Relaxed structures: In0.4375Ga0.5625P0.3125Sb0.6875/InAs0.0625P0.9375 on InAs0.0625P0.9375(001)

Each layer is strained to the substrate's lattice, and an alloy is one quasirandom cell.

Bulk In0.4375Ga0.5625P0.3125Sb0.6875, strained in its (001) plane (9 Ga, 7 In, 5 P and 11 Sb atoms), relaxed in r2SCAN+rVV10:
32
Lattice="8.341 0 0 0 8.341 0 0 0 12.4987" pbc="T T T"
In 0.06 8.304 0.541
Ga 4.116 0.136 0.685
Ga 8.276 4.187 0.708
Ga 4.282 4.089 0.835
P 6.299 4.228 2.107
Sb 6.203 8.254 2.238
Sb 2.078 4.152 2.253
Sb 2.135 0.037 2.361
In 6.264 2.269 3.747
Ga 6.248 6.027 3.676
Ga 2.102 6.219 3.814
Ga 2.082 2.14 3.87
Sb 4.189 6.104 5.345
Sb 8.328 6.118 5.323
Sb 0.081 2.218 5.463
Sb 4.088 2.214 5.488
In 0.006 8.311 6.987
In 4.151 8.282 7.032
Ga 0.168 4.199 7.133
Ga 3.968 4.219 7.16
Sb 6.244 4.154 8.478
P 2.057 4.245 8.619
Sb 6.273 0.053 8.743
Sb 2.051 8.25 8.83
Ga 1.969 6.032 10.208
In 2.097 2.279 10.325
In 6.38 6.181 10.307
In 6.229 2.199 10.433
P 0.123 6.071 11.724
P 0.008 2.245 11.827
Sb 4.064 6.21 11.799
P 4.156 2.171 11.92

A superlattice of the two layers (2 As, 15 Ga, 33 In, 28 P and 18 Sb atoms), relaxed in r2SCAN:
96
Lattice="8.341 0 0 0 8.341 0 0 0 36.4428" pbc="T T T"
Ga 4.186 8.336 0.701
In 8.316 8.339 0.689
Ga 4.292 4.206 0.768
Ga 8.204 4.197 0.758
P 6.246 4.248 2.148
Sb 2.081 4.184 2.204
Sb 2.167 0.005 2.342
Sb 6.162 8.261 2.383
Ga 6.238 6.014 3.74
Ga 2.13 2.144 3.806
In 6.215 2.311 3.799
Ga 2.091 6.212 3.823
Sb 8.33 6.119 5.347
Sb 0.113 2.228 5.405
Sb 4.167 6.096 5.371
Sb 4.055 2.216 5.523
In 0.005 0 6.971
Ga 0.174 4.18 7.118
In 4.155 8.276 7.05
Ga 3.95 4.22 7.177
Sb 6.246 4.146 8.462
P 2.045 4.239 8.616
Sb 6.285 0.058 8.75
Sb 2.042 8.249 8.824
Ga 1.965 6.024 10.191
In 2.096 2.279 10.311
In 6.385 6.169 10.3
In 6.235 2.213 10.436
P 0.135 6.059 11.708
P 0.022 2.256 11.817
Sb 4.053 6.197 11.782
P 4.148 2.188 11.902
In 0.095 8.301 12.992
Ga 4.098 0.142 13.13
Ga 8.296 4.188 13.209
Ga 4.263 4.087 13.345
P 6.306 4.231 14.58
Sb 6.21 8.244 14.613
Sb 2.144 0.041 14.842
Sb 2.074 4.143 14.809
In 6.302 2.218 16.139
Ga 6.253 6.072 16.09
Ga 2.122 6.247 16.338
Ga 2.07 2.104 16.422
Sb 4.259 6.181 17.8
Sb 8.287 6.214 17.761
Sb 4.177 2.127 17.905
Sb 0.016 2.109 17.961
In 4.269 8.298 19.584
In 8.259 8.273 19.617
In 0.011 4.225 19.701
In 4.174 4.187 19.717
As 2.101 8.3 21.075
P 2.089 4.193 21.17
P 6.266 4.182 21.168
P 6.254 8.319 21.166
In 2.088 2.091 22.612
In 6.263 2.083 22.618
In 2.096 6.235 22.677
In 6.255 6.248 22.652
P 0.006 2.082 24.087
P 4.174 2.083 24.086
P 4.181 6.25 24.128
P 8.339 6.251 24.115
In 0.001 0.003 25.564
In 4.174 0.008 25.571
In 0.001 4.16 25.569
In 4.175 4.156 25.576
P 2.083 0.003 27.028
P 6.262 0.003 27.032
P 2.085 4.166 27.037
P 6.26 4.165 27.037
In 2.079 2.08 28.501
In 6.261 2.084 28.502
In 2.081 6.26 28.495
In 6.26 6.256 28.496
P 4.17 2.077 29.952
P 8.34 2.089 29.973
P 0 6.257 29.971
P 4.169 6.267 29.954
In 4.186 0.004 31.433
In 8.318 0.004 31.436
In 4.165 4.17 31.395
In 8.34 4.173 31.444
P 6.251 0.008 32.916
P 2.105 4.165 32.886
P 6.229 4.175 32.868
As 2.081 0.014 32.993
In 6.228 6.243 34.347
In 6.228 2.112 34.354
In 2.103 6.17 34.435
In 2.103 2.182 34.474
P 8.287 2.223 35.85
P 8.303 6.137 35.818
P 4.215 2.118 35.937
P 4.198 6.247 35.899
